Relaxed structures from a DFT study of Li on Ag's site at the top of the slip by 1/6[11-2] on (111) in Ag (Fm-3m)

They can include metastable forms and reference structures, such as a clean host or a free molecule. Learned potentials proposed many of the starting structures, and made any amorphous part.

A guest at one site (Ag107Li), relaxed in r2SCAN with the slip held:
108
Lattice="8.7081 -5.0276 0 0 10.0552 0 0.7547 0.4357 21.4072" pbc="T T T"
Ag 5.806 -1.676 1.144
Ag 8.708 -1.676 1.147
Ag 1.451 0.838 1.149
Ag 4.354 0.838 1.147
Ag 7.257 0.838 1.145
Ag 2.903 3.351 1.147
Ag 5.805 3.351 1.144
Ag 8.709 3.353 1.147
Ag 1.451 5.866 1.144
Ag 4.354 5.865 1.145
Ag 7.258 5.866 1.147
Ag 2.902 8.38 1.147
Ag 8.709 -3.353 3.522
Ag 4.355 -0.839 3.516
Ag 7.256 -0.839 3.518
Ag 2.902 1.675 3.521
Ag 5.805 1.677 3.519
Ag 8.709 1.676 3.518
Ag 1.451 4.191 3.516
Ag 4.355 4.189 3.519
Ag 7.256 4.189 3.516
Ag 2.902 6.703 3.518
Ag 5.806 6.704 3.518
Ag 1.451 9.219 3.522
Ag 7.264 -2.518 5.893
Ag 2.894 0.006 5.902
Ag 5.805 -0.002 5.887
Ag 8.71 0 5.887
Ag 1.452 2.504 5.902
Ag 4.347 2.51 5.896
Ag 7.255 2.515 5.888
Ag 2.901 5.028 5.887
Ag 5.806 5.026 5.888
Ag 8.717 5.033 5.906
Ag 4.355 7.543 5.887
Ag 1.451 7.55 5.893
Ag 5.806 -1.676 8.255
Ag 8.717 -1.689 8.256
Li 1.45 0.837 8.259
Ag 4.338 0.835 8.256
Ag 7.257 0.838 8.256
Ag 2.892 3.34 8.256
Ag 5.805 3.352 8.259
Ag 8.717 3.365 8.255
Ag 1.452 5.866 8.255
Ag 4.354 5.866 8.256
Ag 7.272 5.867 8.255
Ag 2.896 8.394 8.256
Ag 6.566 -2.916 10.69
Ag 2.202 -0.393 10.67
Ag 5.104 -0.403 10.69
Ag 8.011 -0.403 10.691
Ag 0.76 2.104 10.67
Ag 3.65 2.107 10.688
Ag 6.56 2.111 10.696
Ag 2.203 4.622 10.69
Ag 5.108 4.625 10.696
Ag 8.018 4.629 10.687
Ag 0.758 7.144 10.69
Ag 3.656 7.139 10.691
Ag 5.11 -2.079 13.061
Ag 8.011 -2.078 13.065
Ag 0.756 0.437 13.057
Ag 3.657 0.435 13.062
Ag 6.56 0.434 13.063
Ag 2.205 2.949 13.062
Ag 5.108 2.949 13.062
Ag 8.011 2.95 13.065
Ag 0.755 5.465 13.061
Ag 3.656 5.464 13.063
Ag 6.561 5.463 13.065
Ag 2.206 7.977 13.065
Ag 8.013 -3.754 15.433
Ag 3.658 -1.24 15.434
Ag 6.559 -1.24 15.436
Ag 2.206 1.273 15.431
Ag 5.109 1.274 15.435
Ag 8.011 1.274 15.436
Ag 0.755 3.788 15.434
Ag 3.658 3.788 15.435
Ag 6.559 3.787 15.436
Ag 2.206 6.301 15.436
Ag 5.109 6.301 15.436
Ag 0.755 8.816 15.433
Ag 6.56 -2.916 17.808
Ag 2.206 -0.401 17.807
Ag 5.108 -0.402 17.808
Ag 8.011 -0.403 17.808
Ag 0.755 2.111 17.807
Ag 3.656 2.111 17.807
Ag 6.56 2.112 17.809
Ag 2.206 4.625 17.808
Ag 5.109 4.625 17.809
Ag 8.012 4.626 17.807
Ag 0.755 7.139 17.808
Ag 3.657 7.139 17.808
Ag 5.109 -2.078 20.18
Ag 8.012 -2.079 20.18
Ag 0.755 0.436 20.181
Ag 3.657 0.436 20.182
Ag 6.56 0.436 20.18
Ag 2.206 2.949 20.182
Ag 5.108 2.949 20.18
Ag 8.011 2.95 20.18
Ag 0.755 5.463 20.18
Ag 3.657 5.463 20.18
Ag 6.561 5.463 20.18
Ag 2.206 7.978 20.18

A guest at one site (Ag107Li), relaxed in r2SCAN with the slip held:
108
Lattice="8.7081 -5.0276 0 0 10.0552 0 0.7547 0.4357 21.4072" pbc="T T T"
Ag 5.805 -1.676 1.148
Ag 8.708 -1.675 1.148
Ag 1.45 0.837 1.145
Ag 4.354 0.839 1.15
Ag 7.258 0.837 1.144
Ag 2.903 3.351 1.15
Ag 5.804 3.351 1.149
Ag 8.708 3.352 1.148
Ag 1.451 5.865 1.148
Ag 4.354 5.867 1.144
Ag 7.257 5.865 1.148
Ag 2.904 8.379 1.148
Ag 8.709 -3.353 3.518
Ag 4.354 -0.83 3.523
Ag 7.257 -0.836 3.518
Ag 2.911 1.681 3.531
Ag 5.797 1.681 3.531
Ag 8.707 1.675 3.518
Ag 1.459 4.185 3.523
Ag 4.354 4.18 3.531
Ag 7.25 4.186 3.523
Ag 2.904 6.703 3.518
Ag 5.804 6.703 3.518
Ag 1.451 9.219 3.518
Ag 7.257 -2.514 5.884
Ag 2.911 0.015 5.885
Ag 5.796 0.015 5.885
Ag 8.708 0 5.885
Ag 1.469 2.514 5.885
Li 4.356 2.515 5.886
Ag 7.239 2.514 5.885
Ag 2.911 5.012 5.885
Ag 5.796 5.013 5.885
Ag 8.708 5.028 5.885
Ag 1.451 7.541 5.884
Ag 4.354 7.541 5.885
Ag 1.459 0.842 8.249
Ag 4.353 0.847 8.239
Ag 7.249 0.842 8.248
Ag 2.91 3.347 8.239
Ag 5.798 3.348 8.239
Ag 4.353 5.857 8.248
Ag 5.804 -1.676 8.252
Ag 8.709 -1.675 8.252
Ag 8.708 3.353 8.252
Ag 1.451 5.864 8.252
Ag 7.258 5.865 8.252
Ag 2.904 8.38 8.252
Ag 6.56 -2.916 10.691
Ag 2.205 -0.403 10.694
Ag 5.109 -0.403 10.694
Ag 8.012 -0.401 10.689
Ag 0.754 2.111 10.694
Ag 3.657 2.111 10.687
Ag 6.559 2.112 10.691
Ag 2.205 4.626 10.694
Ag 5.108 4.625 10.691
Ag 8.013 4.626 10.692
Ag 0.755 7.139 10.691
Ag 3.659 7.139 10.689
Ag 5.109 -2.079 13.065
Ag 8.011 -2.078 13.065
Ag 0.754 0.435 13.066
Ag 3.657 0.437 13.063
Ag 6.56 0.436 13.064
Ag 2.207 2.949 13.063
Ag 5.109 2.949 13.061
Ag 8.011 2.95 13.064
Ag 0.754 5.464 13.065
Ag 3.658 5.463 13.064
Ag 6.56 5.463 13.064
Ag 2.206 7.976 13.065
Ag 8.012 -3.754 15.437
Ag 3.658 -1.24 15.437
Ag 6.56 -1.24 15.437
Ag 2.207 1.274 15.437
Ag 5.109 1.275 15.436
Ag 8.011 1.274 15.437
Ag 0.755 3.788 15.437
Ag 3.658 3.787 15.436
Ag 6.559 3.787 15.436
Ag 2.206 6.301 15.437
Ag 5.109 6.301 15.437
Ag 0.755 8.816 15.437
Ag 6.56 -2.916 17.809
Ag 2.206 -0.402 17.809
Ag 5.108 -0.401 17.809
Ag 8.012 -0.402 17.809
Ag 0.755 2.111 17.809
Ag 3.658 2.112 17.81
Ag 6.559 2.112 17.811
Ag 2.207 4.625 17.809
Ag 5.109 4.625 17.811
Ag 8.011 4.625 17.809
Ag 0.755 7.139 17.809
Ag 3.658 7.139 17.809
Ag 5.109 -2.077 20.181
Ag 8.011 -2.078 20.181
Ag 0.754 0.435 20.18
Ag 3.658 0.436 20.183
Ag 6.56 0.436 20.183
Ag 2.207 2.95 20.183
Ag 5.109 2.95 20.185
Ag 8.011 2.95 20.183
Ag 0.755 5.463 20.181
Ag 3.657 5.463 20.183
Ag 6.56 5.463 20.183
Ag 2.206 7.977 20.181

A guest at one site (Ag107Li), relaxed in r2SCAN with the slip held:
108
Lattice="8.7081 -5.0276 0 0 10.0552 0 0.7547 0.4357 21.4072" pbc="T T T"
Ag 5.806 -1.674 1.147
Ag 7.256 0.837 1.147
Ag 8.708 3.353 1.147
Ag 1.453 5.865 1.147
Ag 4.352 5.865 1.147
Ag 7.258 5.864 1.147
Ag 8.715 -1.68 1.152
Ag 1.46 0.843 1.16
Ag 4.345 0.843 1.159
Ag 2.903 3.342 1.159
Ag 5.798 3.348 1.152
Ag 2.903 8.388 1.152
Ag 8.726 -3.352 3.514
Ag 4.345 -0.823 3.514
Ag 7.257 -0.838 3.514
Li 2.903 1.676 3.514
Ag 5.788 1.676 3.514
Ag 8.708 1.676 3.514
Ag 1.46 4.175 3.514
Ag 4.345 4.175 3.514
Ag 7.257 4.19 3.514
Ag 2.903 6.703 3.514
Ag 5.805 6.703 3.514
Ag 1.46 9.232 3.514
Ag 7.258 -2.513 5.881
Ag 2.903 0.01 5.868
Ag 5.798 0.004 5.876
Ag 8.707 -0.002 5.881
Ag 1.46 2.509 5.868
Ag 4.346 2.509 5.868
Ag 7.256 2.515 5.881
Ag 2.903 5.019 5.876
Ag 5.806 5.026 5.881
Ag 8.715 5.032 5.876
Ag 1.453 7.542 5.881
Ag 4.352 7.541 5.881
Ag 4.353 0.838 8.249
Ag 2.902 3.351 8.249
Ag 5.806 -1.676 8.251
Ag 8.707 -1.675 8.255
Ag 1.453 0.839 8.25
Ag 7.256 0.837 8.252
Ag 5.807 3.353 8.255
Ag 8.708 3.353 8.251
Ag 1.452 5.866 8.251
Ag 4.353 5.865 8.252
Ag 7.257 5.865 8.251
Ag 2.903 8.378 8.255
Ag 6.56 -2.916 10.694
Ag 2.206 -0.401 10.692
Ag 5.108 -0.402 10.692
Ag 8.011 -0.401 10.694
Ag 0.755 2.111 10.692
Ag 3.658 2.112 10.69
Ag 6.56 2.111 10.693
Ag 2.206 4.625 10.692
Ag 5.108 4.626 10.693
Ag 8.011 4.625 10.693
Ag 0.755 7.14 10.694
Ag 3.658 7.138 10.694
Ag 5.108 -2.078 13.067
Ag 8.012 -2.078 13.066
Ag 0.755 0.436 13.066
Ag 3.657 0.437 13.065
Ag 6.559 0.436 13.066
Ag 2.207 2.949 13.065
Ag 5.108 2.949 13.066
Ag 8.011 2.95 13.067
Ag 0.754 5.463 13.067
Ag 3.657 5.463 13.066
Ag 6.561 5.463 13.067
Ag 2.206 7.977 13.066
Ag 8.012 -3.754 15.438
Ag 3.657 -1.239 15.438
Ag 6.56 -1.24 15.438
Ag 2.207 1.274 15.439
Ag 5.108 1.274 15.44
Ag 8.011 1.274 15.438
Ag 0.755 3.787 15.438
Ag 3.657 3.787 15.44
Ag 6.56 3.787 15.438
Ag 2.206 6.301 15.438
Ag 5.109 6.301 15.438
Ag 0.755 8.815 15.438
Ag 6.56 -2.916 17.81
Ag 2.206 -0.402 17.812
Ag 5.108 -0.402 17.812
Ag 8.012 -0.403 17.81
Ag 0.755 2.112 17.812
Ag 3.657 2.112 17.814
Ag 6.56 2.112 17.812
Ag 2.206 4.625 17.812
Ag 5.109 4.625 17.812
Ag 8.011 4.625 17.81
Ag 0.755 7.139 17.81
Ag 3.657 7.14 17.81
Ag 5.108 -2.078 20.184
Ag 8.012 -2.077 20.184
Ag 0.753 0.435 20.181
Ag 3.657 0.437 20.186
Ag 6.561 0.435 20.181
Ag 2.207 2.949 20.186
Ag 5.108 2.949 20.186
Ag 8.011 2.95 20.184
Ag 0.754 5.463 20.184
Ag 3.657 5.465 20.181
Ag 6.561 5.463 20.184
Ag 2.207 7.977 20.184

A guest at one site (Ag107Li), relaxed in r2SCAN with the slip held:
108
Lattice="8.7081 -5.0276 0 0 10.0552 0 0.7547 0.4357 21.4072" pbc="T T T"
Ag 5.805 -1.676 1.143
Ag 8.717 -1.691 1.143
Li 1.451 0.838 1.143
Ag 4.336 0.838 1.143
Ag 7.257 0.838 1.143
Ag 2.894 3.337 1.143
Ag 5.805 3.352 1.143
Ag 8.717 3.367 1.143
Ag 1.451 5.866 1.143
Ag 4.354 5.866 1.143
Ag 7.274 5.866 1.143
Ag 2.894 8.394 1.143
Ag 8.717 -3.357 3.498
Ag 4.347 -0.834 3.506
Ag 7.256 -0.84 3.511
Ag 2.895 1.671 3.498
Ag 5.804 1.677 3.511
Ag 8.71 1.676 3.51
Ag 1.451 4.181 3.506
Ag 4.355 4.188 3.511
Ag 7.264 4.194 3.506
Ag 2.901 6.704 3.511
Ag 5.806 6.705 3.51
Ag 1.451 9.227 3.498
Ag 7.255 -2.513 5.883
Ag 2.902 0 5.878
Ag 5.805 -0.001 5.88
Ag 8.709 0 5.88
Ag 1.451 2.513 5.878
Ag 4.355 2.515 5.883
Ag 7.256 2.514 5.88
Ag 2.902 5.028 5.88
Ag 5.806 5.027 5.88
Ag 8.709 5.028 5.878
Ag 1.452 7.54 5.883
Ag 4.355 7.542 5.88
Ag 5.805 -1.675 8.255
Ag 8.708 -1.676 8.253
Ag 1.451 0.838 8.251
Ag 4.353 0.838 8.252
Ag 7.257 0.838 8.255
Ag 2.902 3.351 8.252
Ag 5.806 3.352 8.255
Ag 8.708 3.352 8.253
Ag 1.451 5.865 8.255
Ag 4.354 5.865 8.255
Ag 7.257 5.865 8.253
Ag 2.903 8.38 8.253
Ag 6.56 -2.916 10.695
Ag 2.206 -0.401 10.694
Ag 5.108 -0.402 10.695
Ag 8.011 -0.403 10.695
Ag 0.755 2.111 10.694
Ag 3.657 2.112 10.694
Ag 6.56 2.112 10.696
Ag 2.206 4.624 10.695
Ag 5.109 4.625 10.696
Ag 8.012 4.626 10.694
Ag 0.755 7.139 10.695
Ag 3.657 7.139 10.695
Ag 5.109 -2.078 13.068
Ag 8.012 -2.079 13.068
Ag 0.755 0.436 13.068
Ag 3.657 0.436 13.069
Ag 6.56 0.435 13.068
Ag 2.206 2.949 13.069
Ag 5.108 2.949 13.068
Ag 8.011 2.95 13.068
Ag 0.755 5.463 13.068
Ag 3.657 5.463 13.068
Ag 6.56 5.463 13.068
Ag 2.206 7.978 13.068
Ag 8.012 -3.754 15.441
Ag 3.657 -1.24 15.441
Ag 6.561 -1.241 15.439
Ag 2.206 1.274 15.443
Ag 5.108 1.274 15.441
Ag 8.011 1.274 15.439
Ag 0.755 3.787 15.441
Ag 3.658 3.787 15.441
Ag 6.559 3.787 15.439
Ag 2.206 6.302 15.439
Ag 5.109 6.301 15.439
Ag 0.755 8.816 15.441
Ag 6.56 -2.915 17.813
Ag 2.206 -0.401 17.815
Ag 5.11 -0.403 17.81
Ag 8.011 -0.403 17.813
Ag 0.755 2.111 17.815
Ag 3.656 2.111 17.815
Ag 6.56 2.112 17.814
Ag 2.206 4.627 17.81
Ag 5.109 4.625 17.814
Ag 8.01 4.625 17.81
Ag 0.756 7.139 17.813
Ag 3.657 7.139 17.813
Ag 5.11 -2.076 20.183
Ag 8.019 -2.082 20.188
Ag 0.763 0.441 20.196
Ag 3.649 0.441 20.196
Ag 6.559 0.434 20.183
Ag 2.206 2.94 20.196
Ag 5.102 2.945 20.188
Ag 8.011 2.951 20.183
Ag 0.756 5.463 20.183
Ag 3.656 5.463 20.183
Ag 6.561 5.462 20.183
Ag 2.206 7.986 20.188

A guest at one site (Ag107Li), relaxed in r2SCAN with the slip held:
108
Lattice="8.7081 -5.0276 0 0 10.0552 0 0.7547 0.4357 21.4072" pbc="T T T"
Ag 5.805 -1.677 1.139
Ag 8.708 -1.684 1.134
Ag 1.443 0.833 1.126
Ag 4.353 0.839 1.139
Ag 7.258 0.838 1.139
Ag 2.903 3.35 1.139
Ag 5.812 3.356 1.135
Ag 8.708 3.362 1.127
Ag 1.45 5.866 1.139
Ag 4.355 5.867 1.139
Ag 7.265 5.861 1.127
Ag 2.895 8.384 1.134
Ag 8.708 -3.353 3.508
Ag 4.354 -0.839 3.51
Ag 7.257 -0.838 3.51
Ag 2.904 1.677 3.513
Ag 5.805 1.676 3.509
Ag 8.708 1.674 3.513
Ag 1.45 4.19 3.51
Ag 4.354 4.189 3.509
Ag 7.258 4.19 3.508
Ag 2.903 6.704 3.51
Ag 5.804 6.705 3.513
Ag 1.45 9.218 3.508
Ag 7.257 -2.514 5.881
Ag 2.902 0 5.881
Ag 5.806 0 5.883
Ag 8.708 -0.001 5.884
Ag 1.451 2.513 5.881
Ag 4.355 2.514 5.884
Ag 7.257 2.514 5.881
Ag 2.903 5.028 5.883
Ag 5.806 5.027 5.881
Ag 8.708 5.028 5.879
Ag 1.451 7.542 5.881
Ag 4.353 7.542 5.884
Ag 5.805 -1.676 8.256
Ag 8.708 -1.677 8.256
Ag 1.451 0.838 8.255
Ag 4.354 0.838 8.255
Ag 7.257 0.838 8.256
Ag 2.903 3.351 8.255
Ag 5.806 3.352 8.255
Ag 8.708 3.353 8.254
Ag 1.451 5.866 8.256
Ag 4.354 5.866 8.256
Ag 7.257 5.865 8.254
Ag 2.902 8.38 8.256
Ag 6.561 -2.917 10.696
Ag 2.205 -0.402 10.698
Ag 5.109 -0.402 10.696
Ag 8.012 -0.403 10.696
Ag 0.755 2.111 10.698
Ag 3.657 2.111 10.697
Ag 6.56 2.112 10.696
Ag 2.206 4.625 10.696
Ag 5.109 4.625 10.696
Ag 8.012 4.626 10.697
Ag 0.754 7.14 10.696
Ag 3.657 7.14 10.696
Ag 5.109 -2.078 13.068
Ag 8.011 -2.079 13.071
Ag 0.755 0.436 13.073
Ag 3.657 0.436 13.071
Ag 6.56 0.436 13.069
Ag 2.206 2.949 13.071
Ag 5.108 2.949 13.068
Ag 8.012 2.95 13.071
Ag 0.755 5.464 13.068
Ag 3.657 5.463 13.069
Ag 6.561 5.463 13.071
Ag 2.206 7.977 13.071
Ag 8.012 -3.754 15.444
Ag 3.659 -1.241 15.439
Ag 6.56 -1.241 15.442
Ag 2.205 1.273 15.444
Ag 5.108 1.274 15.442
Ag 8.012 1.273 15.442
Ag 0.754 3.789 15.439
Ag 3.658 3.787 15.442
Ag 6.559 3.787 15.439
Ag 2.205 6.301 15.442
Ag 5.109 6.302 15.442
Ag 0.755 8.816 15.444
Ag 6.567 -2.92 17.817
Ag 2.197 -0.397 17.825
Ag 5.108 -0.403 17.812
Ag 8.013 -0.402 17.812
Ag 0.755 2.102 17.825
Ag 3.65 2.108 17.817
Ag 6.56 2.113 17.812
Ag 2.204 4.625 17.812
Ag 5.11 4.624 17.812
Ag 8.02 4.63 17.825
Ag 0.755 7.148 17.817
Ag 3.658 7.141 17.812
Ag 5.109 -2.078 20.18
Ag 8.02 -2.093 20.18
Li 0.755 0.436 20.18
Ag 3.64 0.436 20.18
Ag 6.56 0.436 20.18
Ag 2.197 2.934 20.18
Ag 5.109 2.95 20.18
Ag 8.02 2.965 20.179
Ag 0.755 5.463 20.18
Ag 3.657 5.463 20.18
Ag 6.578 5.463 20.179
Ag 2.197 7.992 20.18
